Mg3ZnBi2Cl2 (P-6m2)

This crystal was derived from Mg3ZnAs2Cl2 (P-6m2; itself a randomly generated crystal) by replacing As by Bi.

Structure relaxed by PBEsol in the program GPAW. Also run on that structure: the hybrid HSE06 (VASP). Relaxed separately: the machine-learned potential MACE-MPA-0 and LAK (VASP).

Computing times, on virtual CPUs of a shared server
Method | k-points | One run
PBEsol (GPAW) | 6×6×3 | 94 s on 2 CPUs
LAK (VASP) | 6×6×3 | not given
HSE06 (VASP) | 3×3×1 | not given
MACE-MPA-0 | n/a | under 1 s on 1 CPU
One run is the wall time to compute the 8-atom cell from scratch, at fixed geometry with those k-points, plus any analysis of its bands, orbitals and charges, which differs between methods.

A machine-learned potential finds that this structure, once disturbed, distorts and gains at least 85 meV per atom. Spin-orbit coupling is left out of the properties listed below, though the crystal holds Bi.

Method | Band gap (eV) | Formation energy (eV/atom) | Volume per atom (Å³) | Highest TO phonon at Γ (cm⁻¹)
PBEsol | 0.00 | −0.517 | 28.95 | n/a
HSE06 | 0.24 | n/a | n/a | n/a
MACE-MPA-0 | n/a | −0.575 | 30.32 | 272
LAK | 0.00 | −0.592 | 30.82 | n/a

It has no band gap in PBEsol.

At 0 K, PBEsol in the program VASP finds it unstable, with imaginary vibration at the zone centre (down to 89i cm⁻¹).

The crystal is hexagonal (P-6m2). Its primitive cell in JSON:
{"lattice_angstrom": [[4.9559, 0.0, 0.0], [-2.4779, 4.2919, 0.0], [0.0, 0.0, 10.8872]], "species": ["Mg", "Mg", "Mg", "Cl", "Cl", "Zn", "Bi", "Bi"], "fractional": [[0.6667, 0.3333, 0.0], [0.3333, 0.6667, 0.7366], [0.3333, 0.6667, 0.2634], [0.3333, 0.6667, 0.0], [0.3333, 0.6667, 0.5], [0.6667, 0.3333, 0.5], [0.6667, 0.3333, 0.742], [0.6667, 0.3333, 0.258]]}